Relaxed point defects in Rb3W2Br9 (P63/m)

Each is one defect in a periodic cell, named by the atoms that it adds and removes. Nearby atoms may have rearranged, and its site needn't be the most stable one. Unless it was free, the lattice is the bulk crystal's, which may come from another functional.

One interstitial H atom (Br54HRb18W12, charge +1), loosely relaxed in r2SCAN+rVV10:
85
Lattice="11.4724 6.6236 0 0 13.2472 0 0 0 16.9311" pbc="T T T"
Rb 0.013 8.846 1.269
Rb 7.629 8.836 1.264
Rb 3.804 15.418 1.333
Br 0.268 2.315 1.589
Br 5.679 5.219 1.601
Br 1.665 5.693 1.595
Br 9.336 5.726 1.641
Br 4.096 8.915 1.64
Br 1.888 11.861 1.597
Br 9.486 11.851 1.638
Br 5.513 12.316 1.596
Br 7.92 15.572 1.6
W 7.641 4.422 3.074
W 3.833 11.035 3.076
W 11.46 11.033 3.075
Br 2.193 3.511 4.239
Rb 3.795 6.606 4.24
Br 7.286 6.772 4.239
Br 1.939 9.601 4.24
Br 9.605 9.55 4.238
Br 6.039 10.155 4.239
Rb 0.024 13.236 4.24
Rb 7.641 13.273 4.238
Br 3.516 13.396 4.239
Br 11.153 13.389 4.239
Br 5.763 16.201 4.237
Br 9.839 16.76 4.237
W 7.641 4.421 5.4
W 3.833 11.036 5.403
W 11.46 11.032 5.402
Br 9.336 5.721 6.836
Br 4.097 8.917 6.841
Br 9.485 11.851 6.838
Br 0.268 2.313 6.888
Br 5.679 5.215 6.875
Br 1.664 5.693 6.883
Br 1.89 11.863 6.883
Br 5.513 12.318 6.881
Br 7.918 15.571 6.875
Rb 3.804 15.417 7.145
Rb 0.012 8.849 7.207
Rb 7.633 8.833 7.213
Rb 7.732 4.492 9.653
Rb 3.852 10.909 9.669
Rb 11.334 11.086 9.658
Br 3.538 4.188 10.028
Br 9.764 14.279 10.042
Br 5.762 14.695 10.046
Br 5.908 7.569 10.065
Br 1.929 7.981 10.092
Br 9.548 7.962 10.062
Br 7.399 10.946 10.104
Br 2.158 14.064 10.138
Br 11.261 17.595 10.058
W 7.615 8.819 11.537
W 0.002 8.879 11.537
W 3.808 15.383 11.489
Br 1.655 3.297 12.711
Br 5.63 3.632 12.704
Br 0.213 6.506 12.701
Br 7.853 6.451 12.703
Rb 3.775 6.624 12.703
Rb 11.315 6.606 12.707
Br 5.425 9.728 12.701
Br 9.556 10.199 12.703
Br 1.905 10.311 12.703
Br 4.498 13.026 12.712
Rb 7.883 13.262 12.703
H 2.802 14.561 12.709
Br 9.291 16.462 12.704
W 7.614 8.82 13.867
W 0.002 8.877 13.868
W 3.811 15.386 13.929
Br 5.907 7.572 15.341
Br 1.927 7.978 15.313
Br 9.544 7.965 15.347
Br 7.396 10.947 15.3
Br 2.157 14.067 15.276
Br 3.54 4.195 15.384
Br 9.765 14.277 15.363
Br 5.767 14.698 15.368
Br 11.262 17.591 15.35
Rb 3.849 10.905 15.742
Rb 11.337 11.089 15.749
Rb 7.734 4.497 15.755

One interstitial H atom (Br54HRb18W12, charge -1), loosely relaxed in r2SCAN+rVV10:
85
Lattice="11.4724 6.6236 0 0 13.2472 0 0 0 16.9311" pbc="T T T"
Br 5.78 12.336 1.021
Rb 7.51 8.95 1.235
Rb 3.938 15.254 1.235
Rb 0.181 8.967 1.344
Br 0.369 2.294 1.604
Br 5.643 5.19 1.603
Br 1.668 5.743 1.589
Br 9.293 5.765 1.623
Br 9.525 11.79 1.591
Br 7.978 15.582 1.588
Br 4.085 9.119 1.722
Br 2.058 11.993 1.684
W 0.022 4.393 3.053
W 7.623 4.415 3.061
W 4.096 11.318 3.186
H 5.318 12.395 3.471
Br 2.249 3.585 4.226
Rb 3.742 6.745 4.226
Br 7.242 6.757 4.231
Br 9.641 9.507 4.207
Rb 0.006 13.168 4.243
Rb 7.676 13.194 4.2
Br 11.111 13.357 4.224
Br 5.783 16.139 4.207
Br 9.819 16.784 4.239
Br 6.056 10.093 4.37
Br 3.382 13.5 4.427
Br 1.746 9.525 4.471
W 0.007 4.386 5.382
W 7.607 4.402 5.386
W 3.717 11.01 5.424
Br 0.327 2.279 6.831
Br 5.623 5.183 6.834
Br 9.489 11.775 6.845
Br 1.644 5.705 6.875
Br 9.263 5.727 6.856
Br 4.027 8.869 6.917
Br 5.442 12.297 6.922
Br 7.916 15.544 6.856
Br 1.755 11.839 6.962
Rb 7.553 8.824 7.232
Rb 3.855 15.42 7.258
Rb 11.456 15.438 7.272
Rb 3.795 11.015 9.66
Rb 11.452 11.002 9.657
Rb 7.645 17.655 9.666
Br 3.515 4.318 10.041
Br 9.601 7.971 10.02
Br 5.957 7.487 10.072
Br 1.931 7.999 10.103
Br 7.377 10.907 10.066
Br 2.148 14.158 10.082
Br 9.772 14.152 10.095
Br 5.813 14.669 10.085
Br 11.163 17.551 10.125
W 3.833 2.226 11.519
W 7.655 8.79 11.503
W 11.454 15.442 11.569
Br 5.683 3.753 12.649
Br 9.569 10.225 12.648
Rb 0.018 0.017 12.701
Br 1.622 3.118 12.688
Br 8.008 6.43 12.671
Br 0.294 6.453 12.727
Rb 3.784 6.625 12.692
Br 5.45 9.694 12.666
Br 1.874 10.277 12.712
Br 4.184 13.113 12.686
Rb 7.689 13.21 12.683
Br 9.248 16.326 12.746
W 3.856 2.236 13.844
W 7.665 8.802 13.83
W 11.469 15.441 13.899
Br 7.408 10.917 15.219
Br 5.866 14.722 15.22
Br 3.551 4.323 15.327
Br 5.967 7.52 15.291
Br 1.966 7.992 15.338
Br 9.61 7.989 15.323
Br 2.183 14.169 15.297
Br 11.218 17.561 15.345
Br 9.804 14.161 15.379
Rb 0.008 4.387 15.725
Rb 7.67 4.457 15.727
Rb 3.778 10.988 15.694

One interstitial H atom (Br54HRb18W12, atomic moments summing to 0.9 μB), loosely relaxed in r2SCAN+rVV10:
85
Lattice="11.4724 6.6236 0 0 13.2472 0 0 0 16.9311" pbc="T T T"
Rb 7.629 8.835 1.235
Rb 0.011 8.851 1.24
Rb 3.818 15.43 1.275
Br 0.269 2.317 1.608
Br 5.682 5.218 1.616
Br 1.662 5.71 1.613
Br 9.322 5.721 1.62
Br 4.094 8.924 1.618
Br 1.873 11.848 1.617
Br 9.495 11.844 1.615
Br 5.509 12.311 1.609
Br 7.933 15.567 1.617
W 7.646 4.421 3.077
W 3.827 11.027 3.076
W 11.456 11.039 3.076
Br 2.192 3.52 4.239
Rb 3.809 6.61 4.24
Br 7.3 6.778 4.239
Br 1.942 9.572 4.24
Br 9.588 9.563 4.237
Br 6.034 10.133 4.238
Rb 7.634 13.249 4.238
Rb 0.011 13.251 4.24
Br 3.512 13.389 4.239
Br 11.123 13.398 4.239
Br 5.77 16.197 4.239
Br 9.858 16.78 4.239
W 7.646 4.421 5.401
W 3.828 11.027 5.402
W 11.456 11.039 5.401
Br 0.268 2.316 6.869
Br 5.681 5.217 6.863
Br 1.661 5.711 6.865
Br 9.323 5.72 6.858
Br 4.096 8.924 6.861
Br 1.876 11.849 6.863
Br 9.493 11.842 6.86
Br 5.51 12.311 6.868
Br 7.934 15.566 6.86
Rb 7.631 8.834 7.242
Rb 0.01 8.853 7.238
Rb 3.816 15.427 7.201
Rb 7.641 4.425 9.7
Rb 3.841 11.012 9.708
Rb 11.44 11.049 9.693
Br 3.572 4.231 10.019
Br 2.12 14.111 10.026
Br 5.772 14.647 10.021
Br 5.941 7.531 10.067
Br 1.955 8.029 10.1
Br 9.573 8 10.063
Br 7.364 10.933 10.102
Br 9.79 14.227 10.054
Br 11.206 17.598 10.072
W 7.623 8.813 11.54
W -0.001 8.879 11.541
W 3.793 15.374 11.465
Br 1.611 3.298 12.705
Br 5.678 3.599 12.704
Br 0.267 6.517 12.703
Rb 3.801 6.529 12.704
Br 7.936 6.455 12.704
Rb 11.437 6.703 12.706
Br 5.411 9.668 12.702
Br 9.521 10.247 12.703
Br 1.874 10.345 12.703
Br 4.41 12.982 12.705
Rb 7.773 13.291 12.705
H 2.798 14.601 12.707
Br 9.273 16.411 12.704
W 7.622 8.814 13.866
W 0 8.879 13.866
W 3.793 15.374 13.947
Br 5.94 7.532 15.339
Br 1.955 8.029 15.308
Br 9.572 8.002 15.345
Br 7.363 10.933 15.304
Br 11.208 17.596 15.337
Br 3.573 4.234 15.39
Br 2.12 14.112 15.387
Br 9.791 14.227 15.354
Br 5.774 14.648 15.388
Rb 7.642 4.427 15.709
Rb 3.839 11.011 15.702
Rb 11.442 11.05 15.715
